Relaxed crystal structures

Cu3AlO6 (R-3m), relaxed in r2SCAN:
{"group": "R-3m", "cell": {"a": 5.959, "c": 12.712}, "sites": [["Cu", "9d", 0.5, 0, 0.5], ["Al", "3a", 0, 0, 0], ["O", "18h", 0.1389, 0.8611, 0.0957]]}

Cu3AlO6 (P-3m1), relaxed in r2SCAN:
{"group": "P-3m1", "cell": {"a": 5.54, "c": 3.724}, "sites": [["Cu", "3e", 0.5, 0, 0], ["Al", "1b", 0, 0, 0.5], ["O", "6i", 0.1762, 0.8238, 0.2553]]}

Cu3AlO6 (C2/m), relaxed in r2SCAN:
{"group": "C2/m", "cell": {"a": 11.996, "b": 2.812, "c": 6.016, "beta": 107.17}, "sites": [["Al", "2a", 0, 0, 0], ["Cu", "2d", 0, 0.5, 0.5], ["Cu", "4i", 0.2569, 0.5, 0.2501], ["O", "4i", 0.1699, 0, 0.0918], ["O", "4i", 0.3396, 0, 0.428], ["O", "4i", -0.006, 0.5, 0.1966]]}

Cu3AlO6 (P-1), relaxed in r2SCAN:
{"group": "P-1", "cell": {"a": 4.946, "b": 5.095, "c": 4.795, "alpha": 73.69, "beta": 79.96, "gamma": 75.36}, "sites": [["Cu", "1a", 0, 0, 0], ["Cu", "2i", 0.3605, 0.3223, 0.9606], ["Al", "1f", 0.5, 0, 0.5], ["O", "2i", 0.2584, 1.0211, 0.2211], ["O", "2i", 0.563, 0.3354, 0.2391], ["O", "2i", 0.8051, 0.7788, 0.2939]]}

Cu3AlO6 (P2/m), relaxed in r2SCAN:
{"group": "P2/m", "cell": {"a": 5.851, "b": 2.824, "c": 6.007, "beta": 102.52}, "sites": [["Al", "1a", 0, 0, 0], ["Cu", "1f", 0, 0.5, 0.5], ["Cu", "1e", 0.5, 0.5, 0], ["Cu", "1g", 0.5, 0, 0.5], ["O", "2m", 0.3403, 0, 0.096], ["O", "2n", 0.3222, 0.5, 0.5751], ["O", "2n", 0.9938, 0.5, 0.1986]]}

Cu3AlO6 (Pmma), relaxed in r2SCAN:
{"group": "Pmma", "cell": {"a": 9.303, "b": 2.838, "c": 7.345}, "sites": [["Al", "2a", 0, 0, 0], ["Cu", "2f", 0.25, 0.5, 0.2552], ["Cu", "2f", 0.25, 0.5, 0.7736], ["Cu", "2c", 0, 0, 0.5], ["O", "4j", 0.1097, 0.5, 0.0843], ["O", "4i", 0.1186, 0, 0.7722], ["O", "4j", 0.1204, 0.5, 0.4384]]}

Cu2O3 (C2/m), relaxed in r2SCAN:
{"group": "C2/m", "cell": {"a": 11.969, "b": 2.827, "c": 6.152, "beta": 107.26}, "sites": [["Cu", "2a", 0, 0, 0], ["Cu", "2d", 0, 0.5, 0.5], ["Cu", "4i", 0.2565, 0.5, 0.2537], ["O", "4i", 0.1727, 0, 0.0923], ["O", "4i", 0.3385, 0, 0.4277], ["O", "4i", -0.0072, 0.5, 0.2006]]}

Cu3AlO6 (Pmma), relaxed in r2SCAN:
{"group": "Pmma", "cell": {"a": 7.271, "b": 2.842, "c": 9.323}, "sites": [["Al", "2a", 0, 0, 0], ["Cu", "2c", 0, 0, 0.5], ["Cu", "2f", 0.25, 0.5, 0.2423], ["Cu", "2f", 0.25, 0.5, 0.7519], ["O", "2e", 0.25, 0, 0.1081], ["O", "2e", 0.25, 0, 0.3746], ["O", "4j", 0.0735, 0.5, 0.8879], ["O", "4j", 0.0696, 0.5, 0.6199]]}

Cu3AlO6 (Ia-3), relaxed in r2SCAN:
{"group": "Ia-3", "cell": {"a": 9.126}, "sites": [["Al", "8b", 0.25, 0.25, 0.25], ["Cu", "24d", 0.9604, 0, 0.25], ["O", "48e", 0.3842, 0.1642, 0.385]]}

Cu3AlO6 (Pmmn), relaxed in r2SCAN:
{"group": "Pmmn", "origin": 1, "cell": {"a": 11.459, "b": 2.814, "c": 6.023}, "sites": [["Al", "2a", 0, 0, 0.1506], ["Cu", "2b", 0, 0.5, 0.6483], ["Cu", "4f", 0.2439, 0, 0.7586], ["O", "4f", 0.1692, 0, 0.1333], ["O", "4f", 0.3388, 0, 0.3693], ["O", "2b", 0, 0.5, 0.3481], ["O", "2b", 0, 0.5, 0.9475]]}

Cu2O3 (Cmmm), relaxed in r2SCAN:
{"group": "Cmmm", "cell": {"a": 7.301, "b": 9.438, "c": 2.867}, "sites": [["Cu", "2a", 0, 0, 0], ["Cu", "2b", 0.5, 0, 0], ["Cu", "4f", 0.25, 0.25, 0.5], ["O", "4j", 0, 0.13, 0.5], ["O", "8p", 0.1804, 0.3686, 0]]}

Cu3AlO6 (C2/m), relaxed in r2SCAN+U:
{"group": "C2/m", "cell": {"a": 12.016, "b": 2.818, "c": 6.023, "beta": 107.41}, "sites": [["Al", "2a", 0, 0, 0], ["Cu", "2d", 0, 0.5, 0.5], ["Cu", "4i", 0.2566, 0.5, 0.249], ["O", "4i", 0.1691, 0, 0.09], ["O", "4i", 0.3396, 0, 0.4276], ["O", "4i", 0.9946, 0.5, 0.1967]]}

Cu3AlO6 (Pmma), relaxed in r2SCAN+U:
{"group": "Pmma", "cell": {"a": 7.258, "b": 2.85, "c": 9.341}, "sites": [["Al", "2a", 0, 0, 0], ["Cu", "2c", 0, 0, 0.5], ["Cu", "2f", 0.25, 0.5, 0.2429], ["Cu", "2f", 0.25, 0.5, 0.7528], ["O", "2e", 0.25, 0, 0.1081], ["O", "2e", 0.25, 0, 0.3767], ["O", "4j", 0.0733, 0.5, 0.8886], ["O", "4j", 0.0686, 0.5, 0.6212]]}
